Relaxed structures: Pd3Ge

In Pd3Ge, every Pd atom was replaced by Cu, Ir or Pt. Each began in the structure of Pd3Ge, and the atoms and the lattice relaxed within its symmetry.

Pd3Ge (I4/mcm), relaxed in LDA (VASP):
{"group": "I4/mcm", "cell": {"a": 5.36, "c": 7.942}, "sites": [["Ge", "4b", 0, 0.5, 0.25], ["Pd", "4a", 0, 0, 0.25], ["Pd", "8h", 0.1934, 0.3066, 0.5]]}

Pd3Ge (I4/mcm), relaxed in MS1 (VASP):
{"group": "I4/mcm", "cell": {"a": 5.396, "c": 8.0}, "sites": [["Ge", "4b", 0, 0.5, 0.25], ["Pd", "4a", 0, 0, 0.25], ["Pd", "8h", 0.191, 0.309, 0.5]]}

Pd3Ge (I4/mcm), relaxed in r2SCAN+SOC (our DFT code):
{"group": "I4/mcm", "cell": {"a": 5.443, "c": 8.036}, "sites": [["Ge", "4b", 0, 0.5, 0.25], ["Pd", "4a", 0, 0, 0.25], ["Pd", "8h", 0.1897, 0.3103, 0.5]]}

Pd3Ge (I4/mcm), relaxed in HISS (our DFT code):
{"group": "I4/mcm", "cell": {"a": 5.436, "c": 7.978}, "sites": [["Ge", "4b", 0, 0.5, 0.25], ["Pd", "4a", 0, 0, 0.25], ["Pd", "8h", 0.1877, 0.3123, 0.5]]}

Cu3Ge (Pm-3m), relaxed in r2SCAN+SOC (our DFT code):
{"group": "Pm-3m", "cell": {"a": 3.671}, "sites": [["Cu", "3d", 0, 0, 0.5], ["Ge", "1b", 0.5, 0.5, 0.5]]}

Cu3Ge (started in Pm-3m), relaxed in HSE06 (our DFT code):
{"group": "P4/mmm", "cell": {"a": 3.704, "c": 3.715}, "sites": [["Cu", "1b", 0, 0, 0.5], ["Cu", "2f", 0, 0.5, 0], ["Ge", "1d", 0.5, 0.5, 0.5]]}

Ir3Ge (I4/mcm), relaxed in LDA (VASP):
{"group": "I4/mcm", "cell": {"a": 5.251, "c": 8.158}, "sites": [["Ge", "4b", 0, 0.5, 0.25], ["Ir", "4a", 0, 0, 0.25], ["Ir", "8h", 0.1886, 0.3114, 0.5]]}

Ir3Ge (I4/mcm), relaxed in HISS (our DFT code):
{"group": "I4/mcm", "cell": {"a": 5.23, "c": 8.123}, "sites": [["Ge", "4b", 0, 0.5, 0.25], ["Ir", "4a", 0, 0, 0.25], ["Ir", "8h", 0.1867, 0.3133, 0.5]]}

Cu3Ge (P4/mmm), held on the lattice of Pd3Ge, relaxed in r2SCAN (our DFT code):
{"group": "P4/mmm", "cell": {"a": 3.849, "c": 4.019}, "sites": [["Cu", "1b", 0, 0, 0.5], ["Cu", "2f", 0, 0.5, 0], ["Ge", "1d", 0.5, 0.5, 0.5]]}

Cu3Ge (P4/mmm), held on the lattice of Pd3Ge, relaxed in PBEsol (our DFT code):
{"group": "P4/mmm", "cell": {"a": 3.816, "c": 3.997}, "sites": [["Cu", "1b", 0, 0, 0.5], ["Cu", "2f", 0, 0.5, 0], ["Ge", "1d", 0.5, 0.5, 0.5]]}

Cu3Ge (P4/mmm), held on the lattice of Pd3Ge, relaxed in r2SCAN+SOC (our DFT code):
{"group": "P4/mmm", "cell": {"a": 3.849, "c": 4.018}, "sites": [["Cu", "1b", 0, 0, 0.5], ["Cu", "2f", 0, 0.5, 0], ["Ge", "1d", 0.5, 0.5, 0.5]]}

Cu3Ge (P4/mmm), held on the lattice of Pd3Ge, relaxed in HSE06 (our DFT code):
{"group": "P4/mmm", "cell": {"a": 3.849, "c": 4.001}, "sites": [["Cu", "1b", 0, 0, 0.5], ["Cu", "2f", 0, 0.5, 0], ["Ge", "1d", 0.5, 0.5, 0.5]]}
